Relaxed structures: P4/nmm ZrSiS(001) on Fm-3m Au(111)

3 cells of ZrSiS(001) on 5 of Au(111), with [110] along [1-21]; the film is strained by +0.5% and −3.3% in the plane and +1.5% along its normal. The learned potential PET-MAD placed the film on the substrate, for up to three pairs of terminations. DFT then relaxed up to 6 Å on each side of the interface, with the rest of the substrate held and the rest of the film rigid, and the same atoms of each slab alone.

The interface (25 Au, 12 S, 12 Si and 12 Zr atoms), relaxed in r2SCAN+rVV10:
61
Lattice="0 5.0357 0 -7.2684 -2.5178 0 0 0 40.32" pbc="T T F"
Au -7.267 -0.842 6.877
Au -4.36 -0.842 6.877
Au -5.813 1.676 6.877
Au -2.906 1.676 6.877
Au -1.452 4.194 6.877
Au -5.814 -0.004 9.305
Au -2.907 -0.004 9.305
Au -4.361 2.514 9.305
Au -1.454 2.514 9.305
Au 0 5.032 9.305
Au -5.815 -1.679 11.676
Au -4.361 0.839 11.676
Au -1.454 0.839 11.676
Au -2.907 3.357 11.676
Au 0 3.357 11.676
Au -7.24 -0.841 14.047
Au -4.352 -0.832 14.009
Au -2.895 1.692 13.999
Au -1.436 4.203 14.005
Au -5.813 1.677 14.05
Au -5.785 -0.022 16.417
Au -2.897 -0.01 16.361
Au -4.361 2.5 16.382
Au -1.432 2.514 16.377
Au -0.009 5.023 16.417
S -5.352 -0.022 18.938
S -0.476 -0.021 18.938
S -2.915 2.496 18.918
Zr -2.914 -0.022 19.908
Zr -5.332 2.495 19.921
Zr -0.496 2.496 19.92
Si -6.548 -1.281 22.088
Si -4.124 -1.281 22.074
Si -6.549 1.237 22.08
Si -4.125 1.237 22.083
Si -1.704 1.237 22.074
Si -1.703 3.754 22.082
Zr -5.337 -0.022 24.278
Zr -0.491 -0.022 24.278
Zr -2.914 2.496 24.278
S -2.915 -0.021 25.193
S -5.337 2.497 25.193
S -0.492 2.497 25.193
S -5.334 -0.023 27.213
S -0.488 -0.023 27.213
S -2.911 2.495 27.213
Zr -2.911 -0.024 28.129
Zr -5.334 2.494 28.129
Zr -0.488 2.494 28.129
Si -6.545 -1.281 30.299
Si -4.124 -1.279 30.299
Si -6.547 1.239 30.299
Si -4.122 1.237 30.299
Si -1.701 1.239 30.299
Si -1.7 3.755 30.299
Zr -5.336 -0.017 32.469
Zr -0.49 -0.017 32.469
Zr -2.913 2.501 32.469
S -2.914 -0.016 33.455
S -5.337 2.502 33.455
S -0.491 2.502 33.455

The strained slab of P4/nmm ZrSiS(001) alone (12 S, 12 Si and 12 Zr atoms), relaxed in r2SCAN+rVV10:
36
Lattice="0 5.0357 0 -7.2684 -2.5178 0 0 0 28" pbc="T T F"
S -5.337 -0.027 6.695
S -0.492 -0.027 6.695
S -2.914 2.491 6.695
Zr -2.914 -0.027 7.712
Zr -5.337 2.491 7.712
Zr -0.491 2.491 7.712
Si -6.548 -1.286 9.886
Si -4.125 -1.286 9.883
Si -6.548 1.232 9.883
Si -4.125 1.232 9.886
Si -1.703 1.232 9.883
Si -1.702 3.75 9.886
Zr -5.337 -0.027 12.078
Zr -0.491 -0.027 12.078
Zr -2.914 2.491 12.078
S -2.914 -0.027 12.993
S -5.337 2.491 12.993
S -0.492 2.491 12.993
S -5.334 -0.028 15.013
S -0.488 -0.028 15.013
S -2.911 2.49 15.013
Zr -2.911 -0.03 15.929
Zr -5.334 2.488 15.929
Zr -0.488 2.488 15.929
Si -6.545 -1.286 18.099
Si -4.124 -1.284 18.099
Si -6.547 1.234 18.099
Si -4.122 1.232 18.099
Si -1.701 1.234 18.099
Si -1.699 3.75 18.099
Zr -5.335 -0.022 20.269
Zr -0.49 -0.022 20.269
Zr -2.913 2.496 20.269
S -2.914 -0.021 21.255
S -5.337 2.497 21.255
S -0.491 2.497 21.255
